Relaxed structures from a DFT study of an adlayer of RuCp on Al-terminated RuAl(100)

They can include metastable forms and reference structures, such as a clean host or a free molecule. Learned potentials proposed many of the starting structures, and made any amorphous part.

A slab (Al72C40H40Ru62), relaxed in rev-vdW-DF2 with the first 72 atoms held:
214
Lattice="12.6974 0 0 0 12.6974 0 0 0 27.5" pbc="T T F"
Al 0 0 6
Al 4.233 0 6
Al 8.465 0 6
Al 2.116 2.116 6
Al 6.349 2.116 6
Al 10.581 2.116 6
Al 0 4.233 6
Al 4.233 4.233 6
Al 8.465 4.233 6
Al 2.116 6.349 6
Al 6.349 6.349 6
Al 10.581 6.349 6
Al 0 8.465 6
Al 4.233 8.465 6
Al 8.465 8.465 6
Al 2.116 10.581 6
Al 6.349 10.581 6
Al 10.581 10.581 6
Ru 2.116 0 7.496
Ru 6.349 0 7.496
Ru 10.581 0 7.496
Ru 0 2.116 7.496
Ru 4.233 2.116 7.496
Ru 8.465 2.116 7.496
Ru 2.116 4.233 7.496
Ru 6.349 4.233 7.496
Ru 10.581 4.233 7.496
Ru 0 6.349 7.496
Ru 4.233 6.349 7.496
Ru 8.465 6.349 7.496
Ru 2.116 8.465 7.496
Ru 6.349 8.465 7.496
Ru 10.581 8.465 7.496
Ru 0 10.581 7.496
Ru 4.233 10.581 7.496
Ru 8.465 10.581 7.496
Al 0 0 8.993
Al 4.233 0 8.993
Al 8.465 0 8.993
Al 2.116 2.116 8.993
Al 6.349 2.116 8.993
Al 10.581 2.116 8.993
Al 0 4.233 8.993
Al 4.233 4.233 8.993
Al 8.465 4.233 8.993
Al 2.116 6.349 8.993
Al 6.349 6.349 8.993
Al 10.581 6.349 8.993
Al 0 8.465 8.993
Al 4.233 8.465 8.993
Al 8.465 8.465 8.993
Al 2.116 10.581 8.993
Al 6.349 10.581 8.993
Al 10.581 10.581 8.993
Ru 2.116 0 10.489
Ru 6.349 0 10.489
Ru 10.581 0 10.489
Ru 0 2.116 10.489
Ru 4.233 2.116 10.489
Ru 8.465 2.116 10.489
Ru 2.116 4.233 10.489
Ru 6.349 4.233 10.489
Ru 10.581 4.233 10.489
Ru 0 6.349 10.489
Ru 4.233 6.349 10.489
Ru 8.465 6.349 10.489
Ru 2.116 8.465 10.489
Ru 6.349 8.465 10.489
Ru 10.581 8.465 10.489
Ru 0 10.581 10.489
Ru 4.233 10.581 10.489
Ru 8.465 10.581 10.489
Al 2.113 6.338 11.941
Al 0.004 8.476 11.941
Al 4.238 0.02 12.003
Al 8.465 0.006 11.968
Al 12.68 0.035 11.995
Al 2.134 2.082 11.995
Al 6.348 2.11 11.968
Al 10.576 2.096 12.003
Al 0.006 4.243 11.96
Al 4.242 4.203 11.956
Al 8.457 4.222 11.971
Al 6.337 6.363 11.988
Al 10.566 6.374 11.983
Al 4.247 8.44 11.983
Al 8.477 8.451 11.988
Al 2.11 10.571 11.96
Al 6.356 10.592 11.971
Al 10.572 10.611 11.956
Ru 4.19 6.279 13.435
Ru 0.021 6.403 13.45
Ru 2.095 8.411 13.45
Ru 10.623 8.534 13.435
Ru 6.391 0.01 13.497
Ru 4.299 2.133 13.534
Ru 8.422 2.107 13.497
Ru 2.146 4.222 13.481
Ru 6.324 4.234 13.511
Ru 10.586 4.253 13.472
Ru 4.228 10.56 13.473
Ru 8.49 10.58 13.511
Ru 12.668 10.591 13.481
Ru 10.514 12.68 13.534
Ru 0.014 2.175 13.562
Ru 8.42 6.313 13.553
Ru 6.393 8.5 13.553
Ru 2.102 12.639 13.562
Al 12.602 0.037 14.834
Al 2.212 2.079 14.834
Al 8.486 4.159 14.847
Al 0.016 4.373 14.8
Al 2.1 10.44 14.8
Al 6.328 10.655 14.848
Al 10.535 2.177 14.927
Al 6.226 6.388 14.91
Al 10.585 6.421 14.854
Al 4.229 8.392 14.854
Al 8.588 8.426 14.91
Al 4.279 12.636 14.927
Al 2.117 6.278 14.996
Al -0.001 8.536 14.997
Al 8.469 0.052 15.082
Al 6.345 2.064 15.082
Al 4.211 4.21 15.09
Al 10.602 10.603 15.09
Ru 4.234 6.38 16.423
Ru 10.579 8.434 16.422
Ru 10.666 0.24 16.529
Ru 4.148 1.876 16.529
Ru 12.607 6.442 16.468
Ru 2.206 8.371 16.468
Ru 8.427 2.251 16.592
Ru 6.387 12.563 16.592
H 0.893 0.106 16.937
H 1.224 2.01 16.936
H 10.871 4.115 16.921
H 6.464 4.461 16.93
H 8.352 10.355 16.931
H 3.944 10.698 16.921
H 0.786 3.675 17.026
H 1.331 11.139 17.026
H 9.023 5.224 17.2
H 5.793 9.589 17.201
C 12.621 0.087 17.426
C 2.193 2.028 17.426
C 11.578 4.761 17.428
C 3.237 10.052 17.428
C 7.228 3.921 17.48
H 2.734 4.224 17.512
C 0.291 4.528 17.457
C 1.826 10.285 17.457
H 12.08 10.588 17.511
C 7.588 10.893 17.481
C 8.607 4.286 17.568
C 6.209 10.528 17.569
C 2.935 3.202 17.802
C 11.879 11.61 17.801
H 4.878 4.886 17.902
H 9.936 9.926 17.903
C 2.826 0.896 18.043
C 11.988 1.218 18.044
H 12.31 2.252 18.028
H 6.811 6.706 18.006
H 8.003 8.107 18.004
H 2.503 12.56 18.027
C 0.898 5.559 18.238
C 11.315 5.927 18.209
C 3.5 8.887 18.209
C 1.219 9.255 18.238
C 7.04 2.756 18.266
C 7.774 12.06 18.266
H 6.114 2.221 18.357
C 9.251 3.335 18.431
H 1.953 5.68 18.446
H 10.343 6.361 18.433
H 4.472 8.453 18.433
H 0.165 9.135 18.447
C 5.563 11.478 18.431
H 8.7 12.595 18.358
C 4.824 5.809 18.503
C 9.99 9.002 18.503
C 3.977 2.791 18.678
C 12.556 6.406 18.716
C 5.954 6.68 18.67
C 8.859 8.131 18.668
C 2.258 8.407 18.717
C 10.836 12.021 18.677
C 10.907 0.727 18.817
C 3.905 1.387 18.818
H 10.28 3.371 18.765
H 4.534 11.442 18.764
C 8.276 2.405 18.866
C 6.537 12.41 18.866
H 4.663 3.447 19.201
H 10.15 11.364 19.199
H 12.652 7.248 19.388
H 2.162 7.566 19.389
H 4.508 0.794 19.491
H 10.304 1.319 19.49
H 6.396 0.516 19.578
H 8.417 1.601 19.579
C 4.038 5.912 19.709
C 10.774 8.898 19.71
C 5.798 7.37 19.876
C 9.014 7.441 19.874
H 3.17 5.311 19.969
H 11.643 9.499 19.97
H 8.344 6.681 20.268
H 6.468 8.131 20.27
C 4.625 6.879 20.519
C 10.187 7.932 20.518
H 4.252 7.208 21.488
H 10.558 7.601 21.488

A slab (Al72C40H40Ru62), relaxed in rev-vdW-DF2 with the first 72 atoms held:
214
Lattice="12.6974 0 0 0 12.6974 0 0 0 27.5" pbc="T T F"
Al 0 0 6
Al 4.233 0 6
Al 8.465 0 6
Al 2.116 2.116 6
Al 6.349 2.116 6
Al 10.581 2.116 6
Al 0 4.233 6
Al 4.233 4.233 6
Al 8.465 4.233 6
Al 2.116 6.349 6
Al 6.349 6.349 6
Al 10.581 6.349 6
Al 0 8.465 6
Al 4.233 8.465 6
Al 8.465 8.465 6
Al 2.116 10.581 6
Al 6.349 10.581 6
Al 10.581 10.581 6
Ru 2.116 0 7.496
Ru 6.349 0 7.496
Ru 10.581 0 7.496
Ru 0 2.116 7.496
Ru 4.233 2.116 7.496
Ru 8.465 2.116 7.496
Ru 2.116 4.233 7.496
Ru 6.349 4.233 7.496
Ru 10.581 4.233 7.496
Ru 0 6.349 7.496
Ru 4.233 6.349 7.496
Ru 8.465 6.349 7.496
Ru 2.116 8.465 7.496
Ru 6.349 8.465 7.496
Ru 10.581 8.465 7.496
Ru 0 10.581 7.496
Ru 4.233 10.581 7.496
Ru 8.465 10.581 7.496
Al 0 0 8.993
Al 4.233 0 8.993
Al 8.465 0 8.993
Al 2.116 2.116 8.993
Al 6.349 2.116 8.993
Al 10.581 2.116 8.993
Al 0 4.233 8.993
Al 4.233 4.233 8.993
Al 8.465 4.233 8.993
Al 2.116 6.349 8.993
Al 6.349 6.349 8.993
Al 10.581 6.349 8.993
Al 0 8.465 8.993
Al 4.233 8.465 8.993
Al 8.465 8.465 8.993
Al 2.116 10.581 8.993
Al 6.349 10.581 8.993
Al 10.581 10.581 8.993
Ru 2.116 0 10.489
Ru 6.349 0 10.489
Ru 10.581 0 10.489
Ru 0 2.116 10.489
Ru 4.233 2.116 10.489
Ru 8.465 2.116 10.489
Ru 2.116 4.233 10.489
Ru 6.349 4.233 10.489
Ru 10.581 4.233 10.489
Ru 0 6.349 10.489
Ru 4.233 6.349 10.489
Ru 8.465 6.349 10.489
Ru 2.116 8.465 10.489
Ru 6.349 8.465 10.489
Ru 10.581 8.465 10.489
Ru 0 10.581 10.489
Ru 4.233 10.581 10.489
Ru 8.465 10.581 10.489
Al 10.588 10.552 11.949
Al 8.46 12.695 11.941
Al 4.221 0.043 11.99
Al 12.696 0.023 11.985
Al 2.145 2.107 11.999
Al 6.335 2.135 11.955
Al 10.59 2.094 11.985
Al 4.23 4.232 11.969
Al 8.443 4.224 11.964
Al 0.01 4.25 11.968
Al 2.117 6.346 11.961
Al 6.33 6.362 11.998
Al 10.58 6.372 11.997
Al 4.237 8.428 11.991
Al 8.482 8.427 11.991
Al 12.689 8.469 11.96
Al 2.096 10.578 11.959
Al 6.358 10.594 11.95
Ru 6.373 0.063 13.448
Ru 4.226 10.59 13.432
Ru 10.542 12.624 13.428
Ru 8.437 2.079 13.46
Ru 0.047 2.17 13.549
Ru 4.273 2.169 13.539
Ru 2.147 4.241 13.531
Ru 6.31 4.226 13.527
Ru 10.564 4.226 13.465
Ru 4.178 6.302 13.525
Ru 0.027 6.387 13.481
Ru 2.079 8.444 13.463
Ru 10.627 8.491 13.523
Ru 8.497 10.565 13.473
Ru 12.66 10.592 13.502
Ru 8.443 6.293 13.56
Ru 6.383 8.511 13.554
Ru 2.087 12.67 13.558
Al 6.323 10.713 14.742
Al 10.587 2.05 14.839
Al 8.445 4.099 14.816
Al 12.654 4.348 14.803
Al 2.133 10.492 14.789
Al 12.591 0.051 14.876
Al 2.218 2.079 14.926
Al 10.594 6.335 14.92
Al 6.257 6.381 14.851
Al 8.572 8.412 14.883
Al 4.197 8.495 14.87
Al 4.266 12.695 14.876
Al 2.124 6.404 15.047
Al 8.483 12.659 14.952
Al 6.346 2.152 15.085
Al 12.68 8.471 15.052
Al 10.566 10.54 15.122
Al 4.25 4.233 15.165
Ru 10.625 0.032 16.391
Ru 6.346 0.024 16.479
Ru 8.605 2.034 16.492
Ru 12.675 6.343 16.535
Ru 4.347 6.602 16.541
Ru 2.128 8.569 16.521
Ru 4.16 1.89 16.603
H 1.873 4.21 16.614
Ru 10.497 8.255 16.588
H 8.017 10.352 16.561
H 5.318 9.925 16.838
H 10.26 4.427 16.9
H 7.284 6.494 16.936
H 0.394 10.986 16.853
H 3.096 11.404 16.926
H 12.067 3.375 17.072
H 7.649 4.767 17.091
C 7.329 10.912 17.182
C 1.164 4.698 17.269
H 7.677 8.54 17.267
C 5.914 10.716 17.294
H 1.283 2.258 17.4
C 9.599 3.746 17.422
C 12.504 4.302 17.446
C 6.314 6.466 17.432
C 1.13 10.383 17.375
C 2.555 10.57 17.375
C 8.184 3.93 17.503
H 5.756 4.274 17.56
H 0.533 0.36 17.683
C 8.651 8.446 17.717
C 2.302 2.155 17.758
C 5.57 5.301 17.842
H 3.15 4.246 17.884
H 11.366 11.183 17.933
H 9.389 10.573 17.987
C 3.229 3.201 18.091
C 1.419 5.804 18.124
C 5.713 7.597 18.071
H 6.069 8.615 18.064
C 9.503 9.52 18.144
C 7.702 11.962 18.065
C 9.937 2.593 18.198
H 8.82 6.234 18.155
H 2.37 6.303 18.211
C 9.222 7.237 18.228
C 0.851 9.266 18.204
C 5.436 11.662 18.249
H 8.714 12.318 18.212
C 2.84 0.952 18.306
C 7.646 2.872 18.294
H 12.57 8.84 18.339
C 3.119 9.589 18.256
H 2.351 12.685 18.319
H 10.929 2.191 18.392
C 11.919 5.208 18.386
C 12.48 0.34 18.461
H 6.601 2.689 18.495
H 4.158 9.521 18.533
C 11.351 12.148 18.462
H 4.417 11.707 18.593
C 8.734 2.073 18.75
C 6.538 12.43 18.726
H 10.91 5.139 18.767
C 4.584 5.733 18.78
C 0.221 6.125 18.808
C 2.063 8.797 18.776
C 4.277 2.647 18.871
C 4.668 7.128 18.898
C 4.016 1.276 19.018
C 10.337 7.593 19.026
C 10.514 8.985 18.975
H 8.692 1.233 19.432
H 5.057 3.201 19.38
H 3.917 5.117 19.369
H 6.52 0.504 19.488
H 2.145 7.999 19.504
H 11.232 9.578 19.533
C 12.47 1.081 19.647
H 0.118 6.908 19.55
H 4.095 7.727 19.594
H 4.559 0.613 19.674
H 10.878 6.92 19.673
C 10.696 12.327 19.735
H 0.483 1.858 19.928
H 9.843 11.757 20.102
C 11.371 0.628 20.433
H 11.103 1.006 21.419

A slab (Al72C40H40Ru62), relaxed in rev-vdW-DF2 with the first 72 atoms held:
214
Lattice="12.6974 0 0 0 12.6974 0 0 0 27.5" pbc="T T F"
Al 0 0 6
Al 4.233 0 6
Al 8.465 0 6
Al 2.116 2.116 6
Al 6.349 2.116 6
Al 10.581 2.116 6
Al 0 4.233 6
Al 4.233 4.233 6
Al 8.465 4.233 6
Al 2.116 6.349 6
Al 6.349 6.349 6
Al 10.581 6.349 6
Al 0 8.465 6
Al 4.233 8.465 6
Al 8.465 8.465 6
Al 2.116 10.581 6
Al 6.349 10.581 6
Al 10.581 10.581 6
Ru 2.116 0 7.496
Ru 6.349 0 7.496
Ru 10.581 0 7.496
Ru 0 2.116 7.496
Ru 4.233 2.116 7.496
Ru 8.465 2.116 7.496
Ru 2.116 4.233 7.496
Ru 6.349 4.233 7.496
Ru 10.581 4.233 7.496
Ru 0 6.349 7.496
Ru 4.233 6.349 7.496
Ru 8.465 6.349 7.496
Ru 2.116 8.465 7.496
Ru 6.349 8.465 7.496
Ru 10.581 8.465 7.496
Ru 0 10.581 7.496
Ru 4.233 10.581 7.496
Ru 8.465 10.581 7.496
Al 0 0 8.993
Al 4.233 0 8.993
Al 8.465 0 8.993
Al 2.116 2.116 8.993
Al 6.349 2.116 8.993
Al 10.581 2.116 8.993
Al 0 4.233 8.993
Al 4.233 4.233 8.993
Al 8.465 4.233 8.993
Al 2.116 6.349 8.993
Al 6.349 6.349 8.993
Al 10.581 6.349 8.993
Al 0 8.465 8.993
Al 4.233 8.465 8.993
Al 8.465 8.465 8.993
Al 2.116 10.581 8.993
Al 6.349 10.581 8.993
Al 10.581 10.581 8.993
Ru 2.116 0 10.489
Ru 6.349 0 10.489
Ru 10.581 0 10.489
Ru 0 2.116 10.489
Ru 4.233 2.116 10.489
Ru 8.465 2.116 10.489
Ru 2.116 4.233 10.489
Ru 6.349 4.233 10.489
Ru 10.581 4.233 10.489
Ru 0 6.349 10.489
Ru 4.233 6.349 10.489
Ru 8.465 6.349 10.489
Ru 2.116 8.465 10.489
Ru 6.349 8.465 10.489
Ru 10.581 8.465 10.489
Ru 0 10.581 10.489
Ru 4.233 10.581 10.489
Ru 8.465 10.581 10.489
Al 10.589 10.551 11.948
Al 8.462 12.695 11.941
Al 0.001 0.023 11.985
Al 4.223 0.043 11.99
Al 2.147 2.106 11.999
Al 6.338 2.134 11.954
Al 10.592 2.095 11.985
Al 4.231 4.231 11.969
Al 8.445 4.224 11.963
Al 0.011 4.251 11.969
Al 2.119 6.345 11.961
Al 6.333 6.362 11.997
Al 10.583 6.372 11.997
Al 4.239 8.427 11.991
Al 8.485 8.427 11.992
Al 12.691 8.469 11.96
Al 2.097 10.578 11.958
Al 6.36 10.594 11.95
Ru 6.378 0.062 13.448
Ru 4.229 10.589 13.432
Ru 10.546 12.623 13.427
Ru 8.441 2.08 13.459
Ru 0.051 2.17 13.548
Ru 4.278 2.168 13.54
Ru 2.15 4.24 13.531
Ru 6.313 4.224 13.525
Ru 10.566 4.227 13.466
Ru 4.183 6.301 13.523
Ru 0.031 6.387 13.483
Ru 2.083 8.443 13.462
Ru 10.632 8.49 13.525
Ru 8.501 10.564 13.474
Ru 12.662 10.591 13.501
Ru 8.449 6.293 13.56
Ru 6.388 8.511 13.554
Ru 2.091 12.67 13.558
Al 6.325 10.712 14.742
Al 10.592 2.049 14.837
Al 8.446 4.1 14.817
Al 12.659 4.347 14.805
Al 6.264 6.38 14.847
Al 2.134 10.492 14.786
Al 12.597 0.051 14.874
Al 2.223 2.079 14.926
Al 10.6 6.336 14.925
Al 8.579 8.411 14.887
Al 4.204 8.494 14.868
Al 4.273 12.693 14.876
Al 8.491 12.661 14.948
Al 2.132 6.404 15.045
Al 6.354 2.15 15.087
Al 12.687 8.471 15.056
Al 10.575 10.537 15.124
Al 4.255 4.232 15.162
Ru 10.634 0.029 16.388
Ru 6.363 0.019 16.479
Ru 8.616 2.037 16.493
Ru 12.689 6.342 16.536
Ru 4.36 6.596 16.536
Ru 2.145 8.569 16.519
Ru 4.172 1.884 16.604
H 1.908 4.227 16.615
Ru 10.506 8.253 16.595
H 8.074 10.371 16.552
H 5.381 9.904 16.84
H 0.464 11.029 16.847
H 10.307 4.404 16.883
H 7.3 6.502 16.916
H 3.179 11.379 16.918
H 12.112 3.369 17.078
H 7.706 4.789 17.105
C 7.379 10.922 17.174
C 1.196 4.71 17.27
H 7.693 8.556 17.291
C 5.967 10.705 17.293
H 1.296 2.254 17.405
C 9.641 3.733 17.412
C 12.539 4.302 17.448
C 6.332 6.462 17.417
C 1.188 10.407 17.366
C 2.616 10.562 17.37
C 8.23 3.94 17.505
H 5.788 4.265 17.528
H 0.554 0.366 17.678
C 8.668 8.451 17.738
C 2.315 2.145 17.759
C 5.596 5.288 17.82
H 3.158 4.234 17.903
H 11.398 11.177 17.918
H 9.417 10.57 18.024
C 3.242 3.188 18.099
C 1.441 5.819 18.126
C 5.726 7.583 18.069
H 6.079 8.602 18.07
C 7.74 11.974 18.057
C 9.969 2.578 18.189
H 8.821 6.235 18.162
H 2.39 6.322 18.215
C 9.231 7.234 18.238
C 0.881 9.298 18.196
C 9.528 9.516 18.17
H 8.75 12.338 18.202
C 2.858 0.936 18.29
C 7.683 2.891 18.303
H 12.589 8.895 18.328
C 3.156 9.573 18.256
C 5.48 11.642 18.252
H 2.371 12.668 18.293
H 10.958 2.164 18.377
C 11.946 5.205 18.386
C 12.505 0.335 18.459
H 6.638 2.725 18.516
H 4.192 9.485 18.535
C 11.379 12.139 18.453
H 4.463 11.672 18.603
C 6.574 12.425 18.725
C 8.763 2.078 18.752
H 10.937 5.127 18.765
C 4.613 5.707 18.768
C 0.24 6.131 18.807
C 2.081 8.805 18.774
C 4.296 2.627 18.864
C 4.687 7.101 18.895
C 4.039 1.254 18.997
C 10.351 7.576 19.034
C 10.539 8.967 18.992
H 8.714 1.24 19.436
H 5.078 3.178 19.374
H 3.953 5.085 19.358
H 6.548 0.498 19.488
H 0.13 6.916 19.546
H 2.145 8.008 19.505
H 4.584 0.586 19.645
C 12.493 1.068 19.648
H 4.109 7.69 19.596
H 11.26 9.551 19.555
H 10.888 6.894 19.676
C 10.723 12.31 19.727
H 0.503 1.846 19.935
H 9.87 11.736 20.09
C 11.395 0.607 20.432
H 11.125 0.979 21.42

A slab (Al72C45H45Ru63), relaxed in rev-vdW-DF2 with the first 72 atoms held:
225
Lattice="12.6974 0 0 0 12.6974 0 0 0 27.5" pbc="T T F"
Al 0 0 6
Al 4.233 0 6
Al 8.465 0 6
Al 2.116 2.116 6
Al 6.349 2.116 6
Al 10.581 2.116 6
Al 0 4.233 6
Al 4.233 4.233 6
Al 8.465 4.233 6
Al 2.116 6.349 6
Al 6.349 6.349 6
Al 10.581 6.349 6
Al 0 8.465 6
Al 4.233 8.465 6
Al 8.465 8.465 6
Al 2.116 10.581 6
Al 6.349 10.581 6
Al 10.581 10.581 6
Ru 2.116 0 7.496
Ru 6.349 0 7.496
Ru 10.581 0 7.496
Ru 0 2.116 7.496
Ru 4.233 2.116 7.496
Ru 8.465 2.116 7.496
Ru 2.116 4.233 7.496
Ru 6.349 4.233 7.496
Ru 10.581 4.233 7.496
Ru 0 6.349 7.496
Ru 4.233 6.349 7.496
Ru 8.465 6.349 7.496
Ru 2.116 8.465 7.496
Ru 6.349 8.465 7.496
Ru 10.581 8.465 7.496
Ru 0 10.581 7.496
Ru 4.233 10.581 7.496
Ru 8.465 10.581 7.496
Al 0 0 8.993
Al 4.233 0 8.993
Al 8.465 0 8.993
Al 2.116 2.116 8.993
Al 6.349 2.116 8.993
Al 10.581 2.116 8.993
Al 0 4.233 8.993
Al 4.233 4.233 8.993
Al 8.465 4.233 8.993
Al 2.116 6.349 8.993
Al 6.349 6.349 8.993
Al 10.581 6.349 8.993
Al 0 8.465 8.993
Al 4.233 8.465 8.993
Al 8.465 8.465 8.993
Al 2.116 10.581 8.993
Al 6.349 10.581 8.993
Al 10.581 10.581 8.993
Ru 2.116 0 10.489
Ru 6.349 0 10.489
Ru 10.581 0 10.489
Ru 0 2.116 10.489
Ru 4.233 2.116 10.489
Ru 8.465 2.116 10.489
Ru 2.116 4.233 10.489
Ru 6.349 4.233 10.489
Ru 10.581 4.233 10.489
Ru 0 6.349 10.489
Ru 4.233 6.349 10.489
Ru 8.465 6.349 10.489
Ru 2.116 8.465 10.489
Ru 6.349 8.465 10.489
Ru 10.581 8.465 10.489
Ru 0 10.581 10.489
Ru 4.233 10.581 10.489
Ru 8.465 10.581 10.489
Al 10.578 6.353 11.943
Al 6.35 10.564 11.946
Al 4.194 0.013 11.967
Al 12.687 0.01 11.984
Al 2.109 2.122 11.968
Al 6.338 2.147 11.971
Al 10.583 2.093 11.965
Al 0.01 4.231 11.959
Al 8.437 4.214 11.994
Al 4.266 4.255 11.997
Al 6.336 6.338 11.976
Al 2.138 6.389 11.981
Al 8.479 8.446 11.964
Al 0.02 8.471 11.985
Al 4.21 8.467 11.991
Al 2.126 10.578 11.981
Al 10.579 10.567 11.981
Al 8.472 12.671 11.973
Ru 2.121 4.273 13.42
Ru 10.604 4.253 13.419
Ru 6.36 8.465 13.45
Ru 2.079 0.058 13.518
Ru 8.455 2.082 13.462
Ru 12.691 2.137 13.502
Ru 4.222 2.154 13.472
Ru 8.445 6.315 13.468
Ru 0.012 6.37 13.451
Ru 4.255 6.375 13.507
Ru 10.588 8.4 13.518
Ru 8.459 10.521 13.458
Ru 0.03 10.569 13.454
Ru 4.221 10.587 13.466
Ru 6.294 12.65 13.479
Ru 10.579 12.665 13.594
Ru 2.133 8.46 13.692
Ru 6.342 4.293 13.773
Al 6.36 1.948 14.769
Al 10.547 2.148 14.785
Al 10.641 10.489 14.844
Al 8.408 12.566 14.843
Al 4.152 0.028 14.889
Al 10.582 6.285 14.872
Al 6.315 10.586 14.868
Al 2.122 10.708 14.922
Al 12.67 12.669 14.948
Al 2.12 2.332 14.96
Al 8.623 4.167 15
Al 0.037 4.307 14.979
Al 2.097 6.289 14.994
Al 6.403 6.486 15
Al 8.482 8.424 14.953
Al 4.4 8.523 15.035
Al 12.587 8.476 15.031
Al 4.09 4.311 15.064
Ru 6.345 3.78 16.293
Ru 2.179 8.627 16.29
Ru 2.01 0.361 16.377
Ru 10.676 4.088 16.439
H 8.909 1.383 16.547
Ru 2.04 4.417 16.463
Ru 6.512 8.525 16.501
Ru 8.233 10.487 16.526
Ru 10.481 8.639 16.623
H 9.514 6.918 16.736
C 10.393 6.18 17.003
H 12.525 6.833 17.035
Ru 10.154 11.689 16.969
H 7.091 1.012 17.147
H 4.554 1.71 17.14
H 11.548 2.244 17.122
H 7.418 6.038 17.193
C 9.623 1.137 17.337
H 0.461 2.611 17.263
H 0.743 10.829 17.31
H 3.455 11.019 17.35
H 5.281 11.942 17.389
C 6.728 1.975 17.495
C 5.348 2.323 17.552
H 4.787 6.425 17.617
C 11.565 6.915 17.558
C 1.036 1.802 17.693
C 10.595 2.206 17.69
C 1.425 10.069 17.665
C 2.862 10.165 17.656
H 3.019 2.793 17.798
C 7.004 6.831 17.826
C 2.437 1.885 17.932
H 1.34 5.892 18.028
H 11.855 10.879 17.985
C 7.469 3.01 18.14
C 9.916 5.284 18.079
H 6.138 9.469 18.125
H 12.234 0.243 18.242
C 0.573 0.552 18.192
C 5.238 3.574 18.23
H 8.868 5.02 18.174
C 5.608 6.825 18.215
C 3.363 8.966 18.209
H 9.518 9.095 18.205
C 6.779 10.418 18.174
C 5.925 11.626 18.211
H 8.542 3.043 18.272
H 4.404 8.732 18.346
C 1.071 8.834 18.268
H 4.323 4.098 18.474
H 0.052 8.536 18.465
C 9.188 0.532 18.55
C 2.849 0.678 18.562
C 6.549 3.977 18.608
C 1.645 4.998 18.591
C 2.269 8.143 18.578
H 12.374 3.983 18.712
C 11.01 10.772 18.703
H 8.285 12.644 18.679
C 10.447 9.406 18.795
C 1.691 12.592 18.766
H 3.84 0.427 18.919
C 11.616 6.562 18.981
C 7.743 7.222 19.01
C 10.716 2.125 19.131
H 2.339 7.177 19.062
H 8.821 7.297 19.065
C 0.655 4.12 19.153
H 6.801 4.868 19.175
C 10.677 5.616 19.265
H 1.664 11.654 19.309
C 6.095 12.266 19.412
C 2.74 5.002 19.537
H 3.634 5.613 19.484
C 7.437 10.419 19.505
C 9.892 1.139 19.634
C 5.538 7.204 19.567
H 5.66 0.52 19.719
H 11.402 2.712 19.735
H 12.373 6.904 19.685
H 8.12 9.66 19.853
C 6.854 7.424 20.051
C 10.453 9.053 20.146
C 11.375 11.146 20.051
H 10.521 5.153 20.241
H 4.636 7.335 20.162
C 7.023 11.506 20.218
C 1.159 3.539 20.307
H 11.934 12.037 20.328
C 2.457 4.089 20.545
H 9.999 8.165 20.581
H 9.787 0.861 20.681
H 0.665 2.791 20.927
C 11.043 10.107 20.901
H 7.105 7.749 21.06
H 7.356 11.779 21.219
H 3.108 3.846 21.384
H 11.208 10.085 21.978
